Relaxed crystal structures

Sc3RuC4 (Immm), no spin, relaxed in r2SCAN:
{"group": "Immm", "cell": {"a": 3.313, "b": 4.492, "c": 12.364}, "sites": [["Sc", "2a", 0, 0, 0], ["Sc", "4j", 0.5, 0, 0.3104], ["Ru", "2c", 0.5, 0.5, 0], ["C", "8l", 0, 0.3414, 0.3706]]}

Sc3RuC4 (C2/m), relaxed in r2SCAN:
{"group": "C2/m", "cell": {"a": 12.806, "b": 4.469, "c": 6.679, "beta": 105.13}, "sites": [["Sc", "2b", 0, 0.5, 0], ["Sc", "2d", 0, 0.5, 0.5], ["Sc", "4i", 0.1907, 0, 0.0957], ["Sc", "4i", 0.1888, 0, 0.594], ["Ru", "4i", 0.0003, 0, 0.2354], ["C", "8j", 0.1295, 0.3407, 0.3139], ["C", "8j", 0.1285, 0.3403, 0.8151]]}

LaTh3C2N2 (R-3m), relaxed in r2SCAN:
{"group": "R-3m", "cell": {"a": 3.76, "c": 36.708}, "sites": [["La", "3a", 0, 0, 0], ["N", "6c", 0, 0, 0.3767], ["Th", "6c", 0, 0, 0.2511], ["C", "6c", 0, 0, 0.1231], ["Th", "3b", 0, 0, 0.5]]}

Th4C3As (R-3m), relaxed in PBEsol:
{"group": "R-3m", "cell": {"a": 3.828, "c": 38.794}, "sites": [["Th", "6c", 0, 0, 0.115], ["Th", "6c", 0, 0, 0.3714], ["C", "3a", 0, 0, 0], ["C", "6c", 0, 0, 0.2528], ["As", "3b", 0, 0, 0.5]]}

Th4C3As (R-3m), relaxed in r2SCAN:
{"group": "R-3m", "cell": {"a": 3.882, "c": 39.151}, "sites": [["Th", "6c", 0, 0, 0.1153], ["Th", "6c", 0, 0, 0.3715], ["C", "3a", 0, 0, 0], ["C", "6c", 0, 0, 0.2524], ["As", "3b", 0, 0, 0.5]]}

Th4C3Sb (R-3m), relaxed in r2SCAN:
{"group": "R-3m", "cell": {"a": 3.875, "c": 41.007}, "sites": [["Th", "6c", 0, 0, 0.1095], ["Th", "6c", 0, 0, 0.3696], ["C", "3a", 0, 0, 0], ["C", "6c", 0, 0, 0.2552], ["Sb", "3b", 0, 0, 0.5]]}

Th3PaC4 (C2/m), relaxed in PBEsol:
{"group": "C2/m", "cell": {"a": 12.259, "b": 3.695, "c": 6.409, "beta": 100.13}, "sites": [["Pa", "2a", 0, 0, 0], ["Th", "2d", 0, 0.5, 0.5], ["Th", "4i", 0.7496, 0, 0.249], ["C", "4i", 0.1216, 0, 0.354], ["C", "4i", 0.3852, 0, 0.1104]]}

YTh3C2As2 (R-3m), relaxed in PBEsol:
{"group": "R-3m", "cell": {"a": 3.902, "c": 39.546}, "sites": [["Y", "3a", 0, 0, 0], ["As", "6c", 0, 0, 0.3768], ["Th", "6c", 0, 0, 0.2406], ["C", "6c", 0, 0, 0.1272], ["Th", "3b", 0, 0, 0.5]]}

LaTh3C2As2 (R-3m), relaxed in PBEsol:
{"group": "R-3m", "cell": {"a": 3.945, "c": 40.41}, "sites": [["La", "3a", 0, 0, 0], ["As", "6c", 0, 0, 0.3806], ["Th", "6c", 0, 0, 0.2384], ["C", "6c", 0, 0, 0.1286], ["Th", "3b", 0, 0, 0.5]]}

YTh3C2As2 (R-3m), relaxed in r2SCAN:
{"group": "R-3m", "cell": {"a": 3.952, "c": 39.897}, "sites": [["Y", "3a", 0, 0, 0], ["As", "6c", 0, 0, 0.3768], ["Th", "6c", 0, 0, 0.2408], ["C", "6c", 0, 0, 0.127], ["Th", "3b", 0, 0, 0.5]]}

YAs (Fm-3m), no spin, relaxed in r2SCAN:
{"group": "Fm-3m", "cell": {"a": 5.824}, "sites": [["Y", "4a", 0, 0, 0], ["As", "4b", 0.5, 0.5, 0.5]]}

YTh3C2As2 (R3m), relaxed in r2SCAN:
{"group": "R3m", "cell": {"a": 3.948, "c": 40.031}, "sites": [["Y", "3a", 0, 0, 0], ["C", "3a", 0, 0, 0.3726], ["Th", "3a", 0, 0, 0.7369], ["As", "3a", 0, 0, 0.1203], ["Th", "3a", 0, 0, 0.5025], ["C", "3a", 0, 0, 0.8716], ["Th", "3a", 0, 0, 0.2421], ["As", "3a", 0, 0, 0.6236]]}

YTh3C2As2 (C2), relaxed in r2SCAN:
{"group": "C2", "cell": {"a": 12.06, "b": 9.353, "c": 8.546, "beta": 135.23}, "sites": [["Y", "4c", 0.0599, 0.06, 0.2703], ["Th", "4c", 0.5648, 0.9112, 0.3546], ["Th", "4c", 0.289, 0.3107, 0.2251], ["Th", "4c", 0.7889, 0.6593, 0.8552], ["As", "4c", 0.2456, -0.0139, 0.1404], ["As", "4c", 0.3884, 0.2368, 0.6402], ["C", "2a", 0, 0.2807, 0], ["C", "2a", 0, 0.4372, 0], ["C", "2b", 0, 0.0349, 0.5], ["C", "2b", 0, 0.1898, 0.5]]}
